Relaxed surfaces of GaS (P63/mmc)

Miller indices refer to the conventional cell with roughly a = 3.6 Å, c = 15.5 Å. A slab's termination, or an adsorbate's site, needn't be the most stable one. Unless it was free, the lattice is the bulk crystal's, which may come from another functional.

A (0001) slab (4 Ga and 4 S atoms), relaxed in r2SCAN+D3(BJ):
8
Lattice="3.578 0 0 -1.789 3.0987 0 0 0 26.2885" pbc="T T F"
S 1.789 1.033 6.958
Ga 0 2.066 8.032
Ga 0 2.066 10.47
S 1.789 1.033 11.538
S 0 2.066 14.75
Ga 1.789 1.033 15.819
Ga 1.789 1.033 18.257
S 0 2.066 19.33

A (0001) slab (8 Ga and 8 S atoms), relaxed in r2SCAN+D3(BJ) with the first 8 atoms held:
16
Lattice="3.578 0 0 -1.789 3.0987 0 0 0 41.8413" pbc="T T F"
S 0 2.066 14.746
Ga 1.789 1.033 15.815
Ga 1.789 1.033 18.25
S 0 2.066 19.318
S 1.789 1.033 22.523
Ga 0 2.066 23.591
Ga 0 2.066 26.027
S 1.789 1.033 27.095
S 1.789 1.033 6.961
Ga 0 2.066 8.031
Ga 0 2.066 10.467
S 1.789 1.033 11.535
S 0 2.066 30.306
Ga 1.789 1.033 31.375
Ga 1.789 1.033 33.81
S 0 2.066 34.88
